Relaxed point defects in TbBi2O4Cl (P4/mmm)

Each is one defect in a periodic cell, named by the atoms that it adds and removes. Nearby atoms may have rearranged, and its site needn't be the most stable one. Unless it was free, the lattice is the bulk crystal's, which may come from another functional.

Bi in place of one Cl atom (Bi17Cl7O32Tb8, charge +2, atomic moments summing to 1.5 μB), loosely relaxed in r2SCAN:
64
Lattice="-7.7351 -7.7351 0 7.7351 -7.7351 0 0 -7.7351 8.989" pbc="T T T"
Tb 0.002 -7.739 0.01
O -0.005 -13.543 1.381
O -1.943 -11.594 1.373
O 1.93 -11.603 1.385
O -3.868 -9.674 1.374
O -0.002 -9.678 1.393
O 3.845 -9.68 1.382
O -5.814 -7.739 1.375
O -1.941 -7.738 1.393
O 1.932 -7.739 1.403
O 5.793 -7.74 1.374
O -3.869 -5.804 1.38
O -0.003 -5.8 1.394
O 3.848 -5.8 1.378
O -1.943 -3.885 1.375
O 1.932 -3.88 1.38
O -0.001 -1.937 1.382
Bi -1.974 -13.505 2.446
Bi 1.956 -13.513 2.445
Bi -5.775 -9.708 2.445
Bi 5.763 -9.708 2.44
Bi -1.923 -9.662 2.51
Bi 1.916 -9.662 2.518
Bi -1.921 -5.822 2.512
Bi 1.918 -5.82 2.517
Cl -0.007 -19.291 4.488
Cl -3.796 -15.476 4.497
Bi -0.004 -15.485 4.488
Cl 3.792 -15.469 4.479
Cl -3.871 -11.6 4.486
Cl 0 -11.65 4.489
Cl 3.869 -11.6 4.489
Cl -0.003 -7.736 4.488
Bi -1.964 -17.438 6.535
Bi 1.969 -17.445 6.532
Bi -5.818 -13.555 6.466
Bi 5.811 -13.555 6.459
Bi -1.966 -13.507 6.53
Bi 1.964 -13.508 6.532
Bi -1.924 -9.662 6.461
Bi 1.915 -9.66 6.463
O -0.004 -21.269 7.582
O 1.937 -19.354 7.606
O -1.938 -19.348 7.593
O -3.872 -17.408 7.599
O -0.003 -17.406 7.595
O 3.884 -17.414 7.6
O -5.8 -15.473 7.583
O -1.927 -15.471 7.601
O 1.936 -15.476 7.603
O 5.797 -15.472 7.574
O -3.873 -13.538 7.601
O -0.002 -13.542 7.597
O 3.88 -13.534 7.595
O -1.937 -11.6 7.596
O 1.937 -11.594 7.6
O -0.003 -9.678 7.583
Tb -0.004 -19.342 8.983
Tb -3.87 -15.473 8.983
Tb 3.865 -15.475 8.983
Tb -3.871 -11.601 8.984
Tb -0.003 -11.607 8.983
Tb 3.865 -11.613 8.982
Tb -0.009 -7.74 8.966

Bi in place of one Cl atom (Bi17Cl7O32Tb8, charge +4), loosely relaxed in r2SCAN:
64
Lattice="-7.7351 -7.7351 0 7.7351 -7.7351 0 0 -7.7351 8.989" pbc="T T T"
Tb 0.001 -15.397 0.041
O -3.672 -9.668 1.281
O -0.001 -9.67 1.273
O 3.658 -9.675 1.288
O 0.001 -5.751 1.335
O -1.878 -3.68 1.35
O -1.909 -11.647 1.381
O 1.901 -11.649 1.387
O -5.702 -7.779 1.359
O 5.699 -7.781 1.359
O -1.893 -7.69 1.403
O 1.892 -7.691 1.409
O 3.81 -5.75 1.371
O -3.808 -5.747 1.37
O 1.883 -3.675 1.354
O -0.002 -13.599 1.454
O 0.001 -16.992 2.269
Bi -1.977 -13.498 2.483
Bi 1.979 -13.498 2.483
Bi -1.822 -9.653 2.487
Bi 1.818 -9.657 2.491
Bi 5.408 -9.653 2.48
Bi -5.409 -9.649 2.482
Bi -1.9 -5.8 2.488
Bi 1.905 -5.8 2.489
Bi 0.005 -16.609 4.314
Cl 0.004 -11.699 4.47
Cl -3.853 -11.54 4.489
Cl 3.857 -11.538 4.49
Cl -3.754 -7.729 4.489
Cl 3.764 -7.73 4.501
Cl 0.003 -7.646 4.467
Cl 0.001 -19.174 4.557
Bi -1.97 -13.51 6.434
Bi 1.975 -13.511 6.438
Bi -5.809 -13.568 6.467
Bi 5.812 -13.568 6.468
Bi -1.848 -9.642 6.511
Bi 1.862 -9.639 6.522
Bi -2.075 -17.424 6.563
Bi 2.086 -17.43 6.564
O -0.004 -17.386 7.438
O 0.007 -13.569 7.516
O 0.003 -21.252 7.624
O -1.964 -19.31 7.597
O 1.968 -19.31 7.603
O -3.944 -17.387 7.608
O 3.972 -17.392 7.595
O -1.944 -15.475 7.564
O 1.953 -15.485 7.57
O -5.821 -15.434 7.6
O 5.834 -15.438 7.595
O -3.87 -13.526 7.553
O 3.877 -13.533 7.555
O -1.92 -11.646 7.558
O 1.937 -11.644 7.559
O 0.007 -9.666 7.818
Tb 0.004 -15.462 8.92
Tb 0.003 -11.709 8.888
Tb 0.001 -19.349 8.952
Tb -3.834 -15.404 8.96
Tb 3.839 -15.415 8.959
Tb -3.858 -11.622 8.955
Tb 3.863 -11.631 8.957

Bi in place of one Cl atom (Bi17Cl7O32Tb8, charge +3, atomic moments summing to 0.8 μB), loosely relaxed in r2SCAN:
64
Lattice="-7.7351 -7.7351 0 7.7351 -7.7351 0 0 -7.7351 8.989" pbc="T T T"
Tb 0.002 -15.402 0.054
O -3.658 -9.68 1.282
O 0.003 -9.682 1.296
O 3.657 -9.685 1.28
O -5.681 -7.778 1.345
O 5.682 -7.78 1.348
O 0.002 -5.769 1.32
O -1.85 -3.69 1.325
O 1.856 -3.69 1.33
O -1.91 -11.66 1.395
O 1.911 -11.664 1.396
O -1.888 -7.695 1.414
O 1.891 -7.695 1.416
O -3.79 -5.752 1.366
O 3.796 -5.752 1.368
O 0.003 -13.605 1.464
O 0.007 -16.849 2.302
Bi -1.993 -13.515 2.47
Bi 2.001 -13.519 2.474
Bi -5.429 -9.671 2.497
Bi -1.835 -9.664 2.493
Bi 1.839 -9.666 2.495
Bi 5.433 -9.674 2.49
Bi -1.887 -5.795 2.48
Bi 1.896 -5.793 2.479
Bi 0 -16.219 4.289
Cl 0.003 -11.732 4.47
Cl -3.805 -11.605 4.481
Cl 3.813 -11.592 4.487
Cl -3.722 -7.724 4.49
Cl 3.729 -7.729 4.494
Cl 0.004 -7.648 4.469
Cl -0.001 -18.931 4.55
Bi -1.984 -13.536 6.433
Bi 1.987 -13.537 6.431
Bi 2.056 -17.448 6.546
Bi -5.816 -13.562 6.475
Bi 5.817 -13.561 6.475
Bi -1.866 -9.648 6.52
Bi 1.869 -9.648 6.525
Bi -2.054 -17.448 6.551
O 0 -17.393 7.488
O 0.005 -13.595 7.494
O -1.924 -11.667 7.541
O 1.932 -11.666 7.541
O 0.002 -21.259 7.635
O -1.958 -19.331 7.624
O 1.964 -19.329 7.625
O -3.966 -17.399 7.606
O 3.976 -17.403 7.602
O -1.943 -15.486 7.572
O 1.952 -15.491 7.576
O -5.831 -15.436 7.593
O 5.836 -15.437 7.592
O -3.879 -13.542 7.551
O 3.881 -13.542 7.555
O 0.001 -9.677 7.831
Tb 0.004 -15.484 8.918
Tb 0.002 -11.743 8.854
Tb 0.002 -19.359 8.971
Tb -3.828 -15.435 8.957
Tb 3.834 -15.438 8.957
Tb -3.853 -11.622 8.95
Tb 3.857 -11.623 8.954

Bi in place of one Cl atom (Bi17Cl7O32Tb8, charge +1, atomic moments summing to 0.8 μB), loosely relaxed in r2SCAN:
64
Lattice="-7.7351 -7.7351 0 7.7351 -7.7351 0 0 -7.7351 8.989" pbc="T T T"
Tb -0.002 -7.741 0.045
O -0.002 -13.543 1.338
O -5.8 -7.738 1.327
O 5.785 -7.739 1.324
O -0.002 -1.94 1.329
O -1.939 -11.6 1.38
O 1.934 -11.606 1.384
O -3.85 -9.672 1.38
O 0.003 -9.68 1.422
O 3.843 -9.675 1.372
O -1.937 -7.739 1.424
O 1.936 -7.736 1.425
O -3.853 -5.808 1.382
O 0.004 -5.799 1.42
O 3.85 -5.803 1.377
O -1.939 -3.882 1.373
O 1.934 -3.873 1.378
Bi -1.946 -13.545 2.441
Bi 1.95 -13.535 2.436
Bi -5.786 -9.677 2.43
Bi 5.788 -9.668 2.437
Bi -1.93 -9.678 2.525
Bi 1.937 -9.675 2.525
Bi -1.93 -5.804 2.52
Bi 1.937 -5.806 2.523
Cl -0.005 -19.156 4.491
Bi 0.006 -15.484 4.485
Cl 0.001 -11.748 4.488
Cl -3.87 -11.605 4.488
Cl 3.863 -11.608 4.489
Cl -3.861 -7.736 4.498
Cl -0.004 -7.733 4.488
Cl 3.851 -7.741 4.481
Bi -1.959 -17.417 6.546
Bi 1.942 -17.407 6.541
Bi -5.808 -13.537 6.455
Bi -1.954 -13.538 6.539
Bi 1.939 -13.545 6.536
Bi 5.792 -13.539 6.455
Bi -1.943 -9.675 6.45
Bi 1.923 -9.678 6.454
O 5.793 -15.47 7.549
O -0.009 -21.266 7.553
O 1.935 -19.353 7.606
O -1.942 -19.345 7.604
O -3.894 -17.407 7.601
O -0.005 -17.414 7.644
O 3.888 -17.411 7.605
O -5.804 -15.471 7.55
O -1.943 -15.476 7.649
O 1.944 -15.477 7.649
O -3.884 -13.544 7.595
O -0.005 -13.545 7.64
O 3.878 -13.537 7.601
O -1.938 -11.609 7.591
O 1.931 -11.601 7.598
O -0.011 -9.678 7.554
Tb -0.004 -7.738 8.93
Tb -0.002 -19.345 8.985
Tb -3.872 -15.475 8.983
Tb 3.864 -15.474 8.982
Tb -3.869 -11.609 8.983
Tb -0.004 -11.61 8.981
Tb 3.863 -11.606 8.985

Bi in place of one Tb atom (Bi17Cl8O32Tb7, charge +2), loosely relaxed in r2SCAN:
64
Lattice="-7.7351 -7.7351 0 7.7351 -7.7351 0 0 -7.7351 8.989" pbc="T T T"
Tb 3.826 -7.734 0
O 0 -13.612 1.317
O -5.886 -7.735 1.307
O 5.879 -7.736 1.322
O -0.002 -1.86 1.317
O -1.923 -11.607 1.391
O 1.92 -11.609 1.393
O -3.875 -9.653 1.394
O 0.003 -9.67 1.388
O 3.873 -9.656 1.392
O -1.934 -7.737 1.385
O 1.931 -7.738 1.389
O -3.876 -5.819 1.393
O 0.002 -5.803 1.389
O 3.873 -5.815 1.393
O -1.923 -3.864 1.393
O 1.919 -3.863 1.395
Bi -1.954 -13.514 2.493
Bi 1.955 -13.511 2.497
Bi -5.779 -9.694 2.495
Bi -1.922 -9.656 2.515
Bi 1.923 -9.658 2.521
Bi 5.779 -9.694 2.496
Bi -1.923 -5.816 2.511
Bi 1.923 -5.816 2.517
Cl -3.865 -15.468 4.496
Cl -0.003 -15.469 4.506
Cl -3.865 -11.597 4.493
Cl -0.003 -11.607 4.492
Cl 3.872 -11.613 4.497
Cl -3.866 -7.734 4.494
Cl 0 -7.732 4.474
Cl -0.002 -3.868 4.487
Bi -1.922 -17.392 6.466
Bi 1.919 -17.392 6.463
Bi -5.782 -13.514 6.485
Bi -1.922 -13.549 6.47
Bi 1.919 -13.55 6.467
Bi 5.779 -13.516 6.492
Bi -1.955 -9.69 6.489
Bi 1.953 -9.693 6.486
O -1.918 -19.344 7.588
O 1.922 -19.34 7.589
O -3.874 -17.393 7.588
O -0.001 -17.402 7.594
O 3.873 -17.389 7.587
O -1.934 -15.471 7.591
O 1.935 -15.471 7.596
O 3.873 -13.552 7.587
O -3.876 -13.548 7.588
O -0.001 -13.539 7.593
O -1.919 -11.596 7.588
O 1.922 -11.6 7.589
O 0.004 -21.349 7.668
O -5.876 -15.471 7.659
O 5.879 -15.471 7.671
O 0.002 -9.594 7.667
Tb -0.001 -19.296 8.985
Tb -3.825 -15.471 8.982
Tb -0.002 -15.47 8.984
Tb -3.867 -11.604 8.986
Tb -0.001 -11.646 8.985
Tb 3.867 -11.603 8.986
Bi -0.003 -7.736 8.982

One O vacancy (Bi32Cl16O63Tb16, charge +2), relaxed in r2SCAN:
127
Lattice="7.7351 7.7351 -8.989 7.7351 -7.7351 -8.989 -7.7351 7.7351 -8.989" pbc="T T T"
Bi 5.838 5.818 -24.472
Bi 9.632 5.819 -24.472
Bi 5.552 9.669 -24.326
Cl 3.872 3.88 -22.471
Cl 7.735 3.891 -22.489
Bi 5.811 5.81 -20.47
O 3.834 1.933 -19.352
O 7.735 1.933 -19.395
O 11.637 1.933 -19.352
O 1.938 3.915 -19.393
O 5.784 3.856 -19.363
O 9.688 3.856 -19.363
O 3.874 5.807 -19.366
O 7.735 5.791 -19.351
O 1.942 7.74 -19.36
O 1.942 11.595 -19.36
O 5.806 7.73 -19.343
O 3.87 9.668 -19.345
Tb 3.869 3.87 -18
Tb 7.735 3.876 -17.99
Tb 3.861 7.733 -17.961
Tb 3.861 11.605 -17.961
Tb 7.735 7.731 -17.948
O 5.807 0.005 -16.594
O 9.663 0.004 -16.594
O 1.777 0.2 -16.588
O 13.693 0.201 -16.589
O 7.735 1.935 -16.627
O 1.777 3.67 -16.588
O 5.806 3.865 -16.594
O 9.663 3.866 -16.594
O 3.799 5.733 -16.588
O 0 5.804 -16.648
O 7.735 5.8 -16.562
O 1.923 7.723 -16.559
O 5.775 7.715 -16.57
O 0 9.67 -16.595
O 3.855 9.67 -16.576
O 1.923 11.617 -16.559
O 0 13.535 -16.648
O 3.936 1.935 -16.535
O 11.534 1.935 -16.535
Bi 5.795 -1.914 -15.473
Bi 9.675 -1.914 -15.473
Bi 5.876 1.935 -15.457
Bi 9.594 1.935 -15.457
Bi -1.897 5.786 -15.483
Bi 1.897 5.785 -15.483
Bi 5.795 5.784 -15.473
Bi 9.675 5.784 -15.473
Bi -1.929 9.67 -15.459
Bi 1.928 9.67 -15.459
Bi 5.788 9.67 -15.462
Bi 2.183 1.935 -15.338
Cl 3.863 -3.855 -13.482
Cl 7.735 -3.864 -13.457
Cl -0.001 0.005 -13.453
Cl 3.862 0.032 -13.52
Cl 7.735 0 -13.506
Cl 11.607 0.033 -13.52
Cl 3.862 3.835 -13.52
Cl 11.607 3.835 -13.519
Cl 0 3.863 -13.453
Cl 7.735 3.867 -13.506
Cl -3.863 7.723 -13.481
Cl 0 7.711 -13.5
Cl 3.862 7.722 -13.482
Cl 7.735 7.731 -13.457
Bi 1.925 -1.926 -11.481
Bi 5.77 -1.898 -11.528
Bi 9.7 -1.898 -11.528
Bi -1.92 1.933 -11.455
Bi 1.919 1.933 -11.455
Bi 5.789 1.933 -11.483
Bi 9.681 1.933 -11.483
Bi -1.925 5.791 -11.481
Bi 1.925 5.791 -11.481
Bi 5.77 5.764 -11.527
Bi 9.7 5.764 -11.527
Bi -1.936 9.668 -11.497
Bi 1.936 9.668 -11.497
O 5.797 -3.82 -10.404
O 3.861 -1.927 -10.377
O 7.735 -1.893 -10.441
O 1.93 -0.005 -10.355
O 5.794 0.005 -10.371
O 3.866 1.933 -10.357
O 7.735 1.933 -10.392
O -1.929 3.87 -10.354
O 1.93 3.87 -10.354
O 5.794 3.86 -10.371
O -3.861 5.794 -10.377
O 0 5.809 -10.362
O 3.861 5.793 -10.377
O 7.735 5.759 -10.441
O -5.797 7.686 -10.403
O -1.951 7.744 -10.374
O 1.952 7.744 -10.374
O 5.797 7.686 -10.404
O 0 1.933 -10.338
O 7.734 -5.802 -10.185
Tb 7.735 -3.729 -9.125
Tb 7.735 7.596 -9.125
Tb 3.867 -3.865 -9.01
Tb 3.873 -0.002 -8.972
Tb 7.735 0.031 -8.998
Tb 7.735 3.837 -8.998
Tb 0 3.872 -8.959
Tb 3.873 3.869 -8.972
Tb -3.866 7.733 -9.01
Tb 0 7.727 -9.001
Tb 3.867 7.733 -9.01
O 5.959 -4.067 -7.598
O 3.936 -2.003 -7.599
O 1.959 -0.02 -7.581
O 5.811 -0.012 -7.57
O 0 1.935 -7.573
O 3.879 1.934 -7.587
O -1.96 3.89 -7.58
O 1.959 3.89 -7.581
O 5.811 3.882 -7.57
O 0 5.804 -7.573
O -3.936 5.872 -7.599
O 3.936 5.872 -7.599
Bi 1.946 1.934 -6.473
Bi -1.92 1.933 -2.461
Bi 1.921 1.933 -2.461

One interstitial O atom (Bi32Cl16O65Tb16, charge -2), relaxed in r2SCAN:
129
Lattice="7.7351 7.7351 -8.989 7.7351 -7.7351 -8.989 -7.7351 7.7351 -8.989" pbc="T T T"
Bi 5.806 5.807 -24.469
Bi 9.668 5.743 -24.43
Bi 5.745 9.67 -24.433
Cl 7.733 7.734 -22.462
Bi 5.798 5.796 -20.477
Bi 1.934 1.933 -20.212
O 4.039 1.935 -19.41
O 5.828 3.887 -19.382
O 9.669 3.876 -19.373
O 1.933 4.035 -19.405
O 3.889 5.824 -19.381
O 7.749 5.817 -19.363
O 5.818 7.747 -19.364
O 3.876 9.667 -19.372
O 7.756 1.933 -19.344
O 11.583 1.933 -19.344
O 1.934 7.752 -19.345
O 1.934 11.58 -19.345
Tb 0.07 0.068 -17.978
Tb 3.795 0.071 -17.977
O 1.94 1.914 -17.978
Tb 0.06 3.805 -17.979
Tb 3.804 3.802 -17.979
Tb 7.725 3.884 -17.978
Tb 3.884 7.724 -17.978
O 5.825 -0.018 -16.573
O 9.668 -0.007 -16.583
O 13.511 -0.018 -16.574
O 7.754 1.935 -16.611
O 11.582 1.935 -16.611
O 5.827 3.89 -16.575
O 9.668 3.878 -16.583
O 1.932 4.037 -16.554
O -0.023 5.827 -16.575
O 3.888 5.826 -16.576
O 7.748 5.819 -16.593
O 5.817 7.749 -16.593
O 1.933 7.755 -16.611
O -0.01 9.669 -16.584
O 3.875 9.669 -16.584
O 1.933 11.583 -16.611
O -0.021 13.511 -16.574
O 1.932 -0.172 -16.542
O -0.171 1.937 -16.549
O 4.039 1.937 -16.546
Bi 1.933 1.935 -15.744
Bi 5.795 -1.927 -15.48
Bi 9.668 -1.941 -15.474
Bi 9.668 1.935 -15.483
Bi -1.931 5.798 -15.479
Bi 5.797 5.798 -15.479
Bi -1.943 9.67 -15.474
Bi 1.933 9.668 -15.484
Bi 5.858 1.935 -15.442
Bi 1.933 5.855 -15.446
Cl 3.869 -0.001 -13.472
Cl 7.747 0.011 -13.483
Cl 11.59 0.011 -13.484
Cl -0.001 3.868 -13.474
Cl 3.868 3.868 -13.474
Cl 7.746 3.856 -13.485
Cl 11.591 3.855 -13.485
Cl 0.012 7.746 -13.483
Cl 3.855 7.746 -13.483
Cl 7.734 7.734 -13.494
Cl 0.011 11.591 -13.482
Cl 3.856 11.591 -13.482
Bi 1.934 -1.925 -11.493
Bi 5.804 -1.938 -11.488
Bi 9.669 -1.881 -11.522
Bi -1.925 1.933 -11.493
Bi 1.934 1.934 -11.511
Bi 5.793 1.933 -11.492
Bi 9.669 1.932 -11.483
Bi 9.669 5.742 -11.525
Bi -1.94 5.807 -11.486
Bi 1.934 5.793 -11.493
Bi 5.807 5.806 -11.487
Bi -1.876 9.668 -11.524
Bi 1.934 9.668 -11.484
Bi 5.745 9.668 -11.523
O 7.564 -5.8 -10.418
O 5.775 -3.847 -10.393
O 3.854 -1.917 -10.374
O 7.713 -1.91 -10.392
O 1.934 0.01 -10.386
O 5.785 0.012 -10.374
O 0.01 1.933 -10.385
O 3.857 1.933 -10.385
O 7.726 1.932 -10.383
O -1.918 3.854 -10.375
O 1.934 3.857 -10.385
O 5.785 3.853 -10.374
O -3.848 5.775 -10.392
O 0.013 5.785 -10.374
O 3.855 5.785 -10.374
O 7.715 5.774 -10.392
O -5.802 7.561 -10.423
O -1.909 7.715 -10.392
O 1.934 7.725 -10.383
O 5.778 7.714 -10.392
Tb 3.877 -3.851 -8.989
Tb 0.007 0.008 -8.989
Tb 3.859 0.008 -8.989
Tb 7.718 -0.01 -8.989
Tb -3.852 3.879 -8.989
Tb 0.006 3.861 -8.989
Tb 3.86 3.861 -8.989
Tb 7.718 3.878 -8.989
Tb -0.012 7.719 -8.989
Tb 3.878 7.719 -8.989
O 5.774 -3.845 -7.586
O 3.853 -1.916 -7.604
O 1.933 0.012 -7.592
O 5.784 0.014 -7.603
O 0.009 1.935 -7.593
O 3.856 1.935 -7.593
O -1.918 3.856 -7.604
O 1.933 3.859 -7.593
O 5.784 3.856 -7.603
O -3.849 5.777 -7.585
O 0.012 5.786 -7.604
O 3.854 5.787 -7.604
Bi 1.933 -1.924 -6.485
Bi -1.926 1.935 -6.486
Bi 1.933 1.935 -6.467
Cl 3.868 -0.001 -4.505
Cl -0.001 3.868 -4.504
Cl 3.868 3.869 -4.504

One Bi vacancy (Bi31Cl16O64Tb16, charge -3), relaxed in r2SCAN:
127
Lattice="7.7351 7.7351 -8.989 7.7351 -7.7351 -8.989 -7.7351 7.7351 -8.989" pbc="T T T"
Bi 5.778 5.779 -24.452
Cl 7.679 7.678 -22.387
Bi 5.79 5.789 -20.48
Bi 9.669 5.792 -20.499
Bi 5.794 9.668 -20.499
O 3.84 1.933 -19.469
O 1.934 3.838 -19.47
O 7.742 1.933 -19.355
O 11.596 1.932 -19.355
O 5.811 3.859 -19.367
O 9.669 3.873 -19.364
O 3.861 5.809 -19.367
O 7.733 5.798 -19.382
O 1.934 7.74 -19.355
O 5.8 7.731 -19.382
O 3.875 9.668 -19.362
O 1.934 11.595 -19.355
Tb 7.722 -0.002 -17.968
Tb 11.615 -0.002 -17.969
Tb 7.723 3.87 -17.969
Tb -0.002 7.722 -17.969
Tb 3.87 7.722 -17.969
Tb -0.002 11.615 -17.969
Tb 0.038 0.038 -17.945
Tb 3.83 0.038 -17.944
Tb 0.038 3.83 -17.946
Tb 3.831 3.831 -17.947
O 1.934 -0.264 -16.817
O -0.265 1.934 -16.818
O 4.136 1.936 -16.819
O 1.935 4.138 -16.821
O 5.854 -0.077 -16.551
O 13.483 -0.077 -16.553
O 9.668 -0.002 -16.579
O 7.733 1.935 -16.601
O 11.605 1.935 -16.601
O 5.855 3.948 -16.554
O 9.669 3.872 -16.58
O 7.77 5.837 -16.616
O -0.078 5.855 -16.553
O 3.947 5.856 -16.553
O 1.934 7.734 -16.6
O 5.836 7.771 -16.616
O -0.003 9.669 -16.58
O 3.871 9.67 -16.58
O 1.934 11.607 -16.6
O -0.079 13.484 -16.553
Bi 5.824 -1.956 -15.462
Bi 9.669 -1.952 -15.492
Bi 1.933 -1.876 -15.514
Bi -1.877 1.935 -15.514
Bi 5.745 1.936 -15.514
Bi 9.669 1.935 -15.487
Bi 1.934 5.746 -15.514
Bi -1.957 5.824 -15.464
Bi 5.825 5.826 -15.463
Bi -1.952 9.669 -15.492
Bi 1.934 9.67 -15.487
Cl 7.769 0.001 -13.451
Cl 11.57 0 -13.451
Cl 7.769 3.867 -13.45
Cl 11.57 3.868 -13.451
Cl 3.923 -0.058 -13.402
Cl -0.058 3.923 -13.402
Cl 3.924 3.925 -13.402
Cl 0 7.767 -13.449
Cl 3.868 7.767 -13.449
Cl 0 11.57 -13.45
Cl 3.867 11.57 -13.449
Bi 1.935 1.933 -11.569
Bi 5.813 -1.946 -11.491
Bi 9.669 -1.947 -11.493
Bi 5.809 1.932 -11.509
Bi 9.669 1.933 -11.474
Bi -1.945 5.812 -11.491
Bi 1.934 5.808 -11.509
Bi 5.813 5.812 -11.491
Bi -1.946 9.667 -11.493
Bi 1.934 9.668 -11.474
O 7.763 -5.802 -10.48
O -5.801 7.762 -10.48
O 5.792 -3.876 -10.379
O 3.87 -1.937 -10.393
O 7.743 -1.926 -10.377
O 1.935 0.004 -10.425
O 5.804 -0.004 -10.392
O 0.006 1.933 -10.425
O 3.863 1.933 -10.423
O 7.729 1.932 -10.373
O -1.935 3.869 -10.393
O 1.935 3.861 -10.424
O 5.804 3.868 -10.392
O -3.875 5.792 -10.376
O -0.002 5.802 -10.392
O 3.87 5.802 -10.392
O 7.743 5.791 -10.376
O -1.925 7.742 -10.376
O 1.934 7.727 -10.373
O 5.793 7.741 -10.377
Tb 3.88 -3.866 -8.981
Tb 0.007 0.006 -9.026
Tb 3.862 0.006 -9.026
Tb -3.865 3.88 -8.98
Tb 0.007 3.861 -9.026
Tb 3.862 3.861 -9.025
O 5.748 -3.788 -7.566
O 3.833 -1.9 -7.627
O 1.934 0.021 -7.631
O 5.767 0.035 -7.626
O 0.021 1.934 -7.631
O 3.848 1.934 -7.631
O -1.9 3.834 -7.626
O 1.934 3.849 -7.63
O 5.767 3.834 -7.626
O -3.789 5.749 -7.564
O 0.034 5.768 -7.627
O 3.833 5.768 -7.626
Bi 1.934 -1.915 -6.505
Bi -1.915 1.935 -6.505
Bi 1.934 1.934 -6.509
Cl 0.01 0.009 -4.526
Cl 3.858 0.008 -4.526
Cl 0.01 3.857 -4.526
Cl 3.858 3.858 -4.526
Bi 1.934 1.933 -2.615
Bi 1.934 -1.922 -2.503
Bi -1.921 1.932 -2.504
